Relaxed structures: Fd-3m HfW2(111) on P63/mmc Ru(0001)

1 cell of HfW2(111) on 4 of Ru(0001), with [1-10] along [11-20]; the film is strained by +1.0% and +1.0% in the plane and −0.5% along its normal. The learned potential PET-MAD placed the film on the substrate, for up to three pairs of terminations. DFT then relaxed up to 6 Å on each side of the interface, with the rest of the substrate held and the rest of the film rigid, and the same atoms of each slab alone.

The strained slab of Fd-3m HfW2(111) alone (6 Hf and 12 W atoms), relaxed in r2SCAN+rVV10:
18
Lattice="5.3983 0 0 -2.6992 4.6751 0 0 0 25.6" pbc="T T F"
W -0.037 1.523 7.263
W -1.439 3.921 7.287
W 1.343 3.935 7.261
Hf 2.66 1.566 8.732
W -0.033 3.121 9.336
Hf 5.354 0.011 9.879
W 2.659 0.011 11.503
W 1.315 2.343 11.502
W 4.006 2.345 11.504
Hf 5.357 0.008 13.132
W 2.66 1.566 13.68
Hf -0.037 3.126 14.216
W 1.313 0.787 15.847
W 4.013 0.788 15.844
W 2.664 3.125 15.845
Hf -0.03 3.128 17.432
W 5.363 0.008 17.934
Hf 2.662 1.571 18.348

The interface (6 Hf, 24 Ru and 12 W atoms), relaxed in r2SCAN+rVV10:
42
Lattice="5.3983 0 0 -2.6992 4.6751 0 0 0 38.4" pbc="T T F"
Ru 0.001 1.557 7.359
Ru 2.7 1.557 7.359
Ru -1.349 3.895 7.359
Ru 1.35 3.895 7.359
Ru 1.35 0.779 9.412
Ru 4.049 0.779 9.412
Ru 0 3.117 9.412
Ru 2.699 3.117 9.412
Ru -0.001 1.557 11.563
Ru 2.699 1.557 11.563
Ru -1.35 3.895 11.563
Ru 1.349 3.895 11.563
Ru 1.345 0.76 13.693
Ru 4.044 0.78 13.689
Ru -0.025 3.128 13.692
Ru 2.711 3.127 13.694
Ru 0.065 1.589 15.762
Ru 2.63 1.595 15.767
Ru 1.353 3.82 15.762
Ru -1.353 3.895 15.889
Ru 4.042 0.778 17.613
Ru 0.054 3.08 18.132
Ru 1.342 0.847 18.156
Ru 2.631 3.081 18.156
Hf 4.04 0.773 20.011
W -1.354 3.889 20.191
Hf 1.344 2.33 20.809
W 4.044 2.342 22.469
W -0.016 4.661 22.469
W 2.705 4.661 22.472
Hf 1.35 2.326 24.093
W 4.048 0.769 24.639
Hf -1.35 3.885 25.175
W -0.001 1.547 26.806
W 2.701 1.546 26.809
W 1.35 3.886 26.806
Hf -1.349 3.884 28.461
W 1.351 2.327 28.963
Hf 4.05 0.768 29.59
W 1.357 0.738 31.049
W -0.023 3.118 31.048
W 2.732 3.12 31.047

The strained slab of Fd-3m HfW2(111) alone (6 Hf and 12 W atoms), relaxed in r2SCAN+rVV10:
18
Lattice="5.3983 0 0 -2.6992 4.6751 0 0 0 25.6" pbc="T T F"
Hf 4.061 0.749 7.236
W -1.35 3.872 7.688
Hf 1.351 2.313 8.24
W 4.05 2.312 9.775
W 0.002 4.651 9.775
W 2.699 4.651 9.775
Hf 1.351 2.313 11.403
W 4.051 0.754 11.93
Hf -1.349 3.871 12.47
W 0.001 1.533 14.102
W 2.702 1.532 14.104
W 1.351 3.873 14.102
Hf -1.347 3.871 15.757
W 1.353 2.314 16.258
Hf 4.052 0.755 16.885
W 1.359 0.724 18.345
W -0.021 3.105 18.343
W 2.733 3.106 18.342

The interface (6 Hf, 24 Ru and 12 W atoms), relaxed in r2SCAN+rVV10:
42
Lattice="5.3983 0 0 -2.6992 4.6751 0 0 0 38.4" pbc="T T F"
Ru 0.001 1.557 7.187
Ru 2.7 1.557 7.187
Ru -1.349 3.895 7.187
Ru 1.35 3.895 7.187
Ru 1.35 0.779 9.239
Ru 4.049 0.779 9.239
Ru 0 3.117 9.239
Ru 2.699 3.117 9.239
Ru -0.001 1.557 11.39
Ru 2.699 1.557 11.39
Ru -1.35 3.895 11.39
Ru 1.349 3.895 11.39
Ru 1.335 0.779 13.517
Ru 4.047 0.779 13.52
Ru -0.011 3.122 13.513
Ru 2.69 3.127 13.517
Ru -0.005 1.609 15.621
Ru -1.313 3.873 15.625
Ru 1.302 3.873 15.621
Ru 2.696 1.558 15.658
Ru 1.238 0.73 17.699
Ru 4.135 0.728 17.695
Ru 2.684 3.236 17.699
Ru -0.017 3.126 18.241
Hf 2.695 1.559 19.506
W -0.003 1.521 20.474
W -1.382 3.913 20.48
W 1.379 3.914 20.474
Hf 2.699 1.557 22.314
W 0 3.115 22.678
Hf 2.698 4.674 23.237
W 2.695 0 24.879
W 1.347 2.339 24.878
W 4.046 2.337 24.879
Hf 2.698 4.674 26.526
W 2.7 1.558 27.046
Hf 0 3.116 27.588
W 1.36 0.785 29.245
W 4.044 0.786 29.243
W 2.702 3.107 29.241
Hf 0.007 3.125 30.692
W 0.003 0.008 31.213

The strained slab of Fd-3m HfW2(111) alone (6 Hf and 12 W atoms), relaxed in r2SCAN+rVV10:
18
Lattice="5.3983 0 0 -2.6992 4.6751 0 0 0 25.6" pbc="T T F"
Hf 2.685 1.564 6.782
W 0.003 1.524 8.143
W -1.379 3.91 8.125
W 1.378 3.906 8.142
Hf 2.699 1.555 9.779
W 0.006 3.11 10.289
Hf -2.695 4.67 10.842
W -1.347 2.333 12.46
W 1.352 2.334 12.459
W 0.001 4.67 12.46
Hf -2.695 4.669 14.108
W 2.705 1.553 14.628
Hf 0.006 3.111 15.169
W 1.365 0.78 16.826
W 4.049 0.781 16.825
W 2.708 3.102 16.823
Hf 0.012 3.12 18.273
W 0.008 0.003 18.794
